Relaxed point defects in Hf5Si3N (P63/mcm)

Each is one defect in a periodic cell, named by the atoms that it adds and removes. Nearby atoms may have rearranged, and its site needn't be the most stable one. Unless it was free, the lattice is the bulk crystal's, which may come from another functional.

One interstitial Co atom (CoHf40N8Si24), relaxed in PBEsol with the lattice free:
73
Lattice="-7.7409 0.0267 -5.5298 7.7388 -0.0117 -5.5277 0.0331 -13.5256 0.0175" pbc="T T T"
N -0.004 -0.027 -11.055
Si 0.743 -6.68 -9.952
Hf -0.819 -11.972 -9.717
Hf -0.907 -1.612 -9.661
Hf 1.812 -0.012 -9.653
Si 1.566 -2.762 -9.629
Hf 3.759 -11.275 -8.319
Co 0.876 -10.464 -8.284
Hf -0.117 -8.46 -8.304
N 3.859 -6.751 -8.292
Hf -0.005 -4.642 -8.284
Hf -3.869 -2.226 -8.287
N 0.016 -0.073 -8.27
Si -1.399 -10.748 -7.236
Si -1.569 -2.77 -6.962
Si 2.326 -9.467 -6.867
Hf 4.774 -8.368 -6.921
Hf -2.964 -8.305 -6.909
Hf -5.691 -6.758 -6.949
Hf 2.079 -6.739 -6.87
Hf -2.982 -5.174 -6.908
Hf 4.783 -5.181 -6.916
Si -5.438 -4.012 -6.923
Si 2.307 -4.045 -6.949
Hf 0.919 -1.668 -6.899
Si -4.575 0.011 -6.871
Hf -1.806 -0.038 -6.923
Si 3.164 -0.04 -6.886
Si -5.394 -9.53 -6.825
Hf 0.954 -12.154 -6.685
Si -0.743 -6.682 -6.573
Hf -3.585 -11.234 -5.578
Hf 3.948 -11.279 -5.526
Hf -0.057 -9.112 -5.55
Hf 7.7 -9.072 -5.514
N -3.87 -6.753 -5.523
N 3.864 -6.767 -5.538
Hf 7.714 -4.468 -5.541
Hf 0.01 -4.443 -5.498
Hf -3.863 -2.271 -5.526
Hf 3.88 -2.303 -5.524
N -0.04 -0.11 -5.471
Si -5.985 -10.828 -4.672
Si 1.595 -10.832 -4.163
Hf 2.954 -8.367 -4.179
Si 0.713 -6.776 -4.189
Hf 5.626 -6.741 -4.203
Hf -4.761 -5.17 -4.153
Si -3.144 -0.001 -4.176
Si 4.619 -0.031 -4.194
Hf -0.872 -11.98 -4.094
Si 5.429 -9.483 -4.067
Hf -4.795 -8.335 -4.117
Hf -2.059 -6.758 -4.104
Hf 2.943 -5.175 -4.145
Si -2.303 -4.023 -4.111
Si 5.436 -4.043 -4.079
Si 1.579 -2.754 -4.105
Hf -0.916 -1.613 -4.116
Hf 1.848 -0.055 -4.095
Si -2.28 -9.493 -3.997
Hf 3.91 -11.317 -2.784
Hf 0.072 -9.03 -2.756
N 3.854 -6.774 -2.775
Hf 0.006 -4.536 -2.757
Hf -3.869 -2.244 -2.765
N 0.007 -0.044 -2.751
Hf 0.949 -11.978 -1.463
Si -1.564 -10.8 -1.492
Si -0.723 -6.769 -1.351
Si -1.573 -2.745 -1.42
Hf 0.923 -1.601 -1.358
Hf -1.813 -0.02 -1.376
